Relaxed point defects in BiNaS2 (C2/c)

Each is one defect in a periodic cell, named by the atoms that it adds and removes. Nearby atoms may have rearranged, and its site needn't be the most stable one. Unless it was free, the lattice is the bulk crystal's, which may come from another functional.

One Bi vacancy (Bi15Na16S32, net moment 1 μB), relaxed in r2SCAN+rVV10:
63
Lattice="0.0825 0 11.4913 -8.0722 -8.0004 5.6913 0 -16.0007 0" pbc="T T T"
Bi -1.181 -12.968 1.416
Na -0.986 -9.002 1.405
Na -1.007 -4.956 1.411
S -0.292 -0.6 2.326
Bi -3.08 -14.933 4.148
Bi -3.126 -19.083 4.181
S -1.009 -13.016 4.23
S -5.122 -8.993 4.227
S -4.932 -20.892 4.293
S -4.999 -17.013 4.277
S -4.928 -13.133 4.296
Na -3.018 -10.999 4.287
S -0.911 -8.989 4.319
Na -3.009 -6.989 4.285
S -0.969 -4.979 4.329
S -6.934 -11.113 7.032
Bi -4.979 -17.006 7.116
S -3.025 -15.1 7.121
Na -0.972 -13.024 7.15
Na -4.985 -9.057 7.141
Bi -0.968 -4.942 7.138
S -2.973 -2.985 7.093
S -7.051 -19.045 7.191
S -6.967 -15.013 7.16
Bi -5.007 -13.008 7.154
S -2.971 -11.018 7.215
Bi -0.922 -9.019 7.165
S -7.187 -7.154 7.227
S -2.939 -6.993 7.211
Na -4.959 -4.944 7.198
Na -1.007 -1.044 7.386
Bi -7.055 -19.01 9.942
S -5.012 -12.989 9.941
Na -7 -10.989 9.924
S -5.093 -17.005 9.951
Bi -7.041 -14.979 9.98
Bi -2.985 -11.028 9.982
S -1.019 -9 9.984
Bi -2.96 -6.985 10.017
S -0.942 -4.977 9.984
Na -7.006 -22.957 10.068
Na -2.973 -18.978 10.055
Na -3.006 -15.031 10.069
S -0.969 -13.059 10.08
S -4.907 -8.99 10.058
S -4.987 -4.996 10.094
S -0.796 -1.022 10.189
Bi -4.914 -20.898 12.846
S -7.035 -18.982 12.823
S -7.094 -15.007 12.811
Na -4.941 -16.997 12.852
Na -5.033 -12.942 12.87
S -7.045 -10.971 12.862
S -2.914 -10.996 12.855
Bi -5.041 -8.988 12.909
S -3.054 -6.998 12.862
S -3.035 -3.083 12.944
S -3.015 -14.859 12.971
S -7.014 -7.134 12.952
Bi -7.132 -23.113 15.73
Na -7.014 -19.025 15.747
Na -6.998 -15.001 15.728
Bi -7.069 -10.973 15.831
